Relaxed point defects in CaMg2MoO6 (R3)

Each is one defect in a periodic cell, named by the atoms that it adds and removes. Nearby atoms may have rearranged, and its site needn't be the most stable one. Unless it was free, the lattice is the bulk crystal's, which may come from another functional.

One O vacancy (Ca8Mg16Mo8O47, net moment 2 μB), relaxed in r2SCAN:
79
Lattice="5.347 9.2612 0 0 -18.5225 0 0 6.1742 -9.0147" pbc="T T T"
Mo 0.009 -3.148 -8.989
Mo 2.666 1.621 -8.965
Mo 2.659 10.75 -8.992
Mo 0.231 6.187 -8.845
O 4.495 -1.605 -8.282
O 4.722 7.644 -8.065
O 1.724 -9.094 -8.045
O 2.034 -6.248 -8.038
O 1.653 -3.222 -8.04
O 1.708 0.297 -7.981
O 4.286 1.403 -8.044
O 1.95 3.076 -8.033
O 4.476 4.828 -8.014
O 1.805 5.995 -8.034
O 4.277 10.672 -8.027
O 4.385 -4.342 -7.932
Mg 2.64 -1.502 -7.378
Mg 0.049 -6.205 -7.329
Mg 2.766 7.738 -7.303
Mg 5.333 12.38 -7.239
Mg 0.021 -9.27 -6.777
Mg 2.685 -4.636 -6.712
Mg 2.7 4.598 -6.718
Mg 5.336 9.27 -6.734
O 1.188 -10.603 -5.795
O 0.512 -7.593 -5.779
O 0.951 -5.054 -5.802
O 3.676 -0.446 -5.815
O 3.889 3.323 -5.785
O 3.194 6.302 -5.773
O 3.618 8.829 -5.811
O 3.901 -5.85 -5.685
O 3.097 -2.983 -5.663
O 1.233 -1.216 -5.749
O 0.405 1.619 -5.682
O 1.024 4.191 -5.746
Ca 2.714 -7.713 -5.413
Ca 0.031 -3.067 -5.377
Ca 2.615 1.522 -5.42
Ca 5.316 -3.199 -5.263
Mo 2.645 -10.832 -4.51
Mo 2.721 -1.527 -4.528
Mo 5.315 3.085 -4.518
Mo 0.005 -15.446 -4.424
O 2.019 -9.309 -3.558
O 1.601 -6.231 -3.572
O 4.646 4.578 -3.569
O 4.288 7.579 -3.604
O 1.734 -12.145 -3.537
O 4.303 -1.664 -3.502
O 2.06 -0.027 -3.513
O 4.437 1.752 -3.538
O 1.623 2.913 -3.475
O 4.641 -4.642 -3.408
O 1.701 -2.737 -3.411
O 4.321 -7.544 -3.305
Mg 0.095 0.055 -3.002
Mg 0.045 -9.263 -2.797
Mg 2.667 -4.551 -2.803
Mg 2.665 4.613 -2.804
Mg 2.525 -7.537 -2.388
Mg 5.255 6.191 -2.254
Mg 0.024 -12.361 -2.186
Mg 2.693 1.542 -2.218
O 1.03 -8.15 -1.28
O 0.015 -1.202 -1.318
O 3.911 0.224 -1.258
O 0.909 1.11 -1.301
O 3.599 5.729 -1.287
O 1.214 -13.649 -1.228
O 0.59 -10.674 -1.242
O 3.007 -5.979 -1.241
O 1.191 -4.208 -1.237
O 3.663 -3.442 -1.204
Ca 2.534 -1.563 -1.247
O 3.21 3.198 -1.236
Ca 5.237 -6.185 -1.056
Ca 0.078 -6.146 -0.855
Ca 2.8 -10.824 -0.752
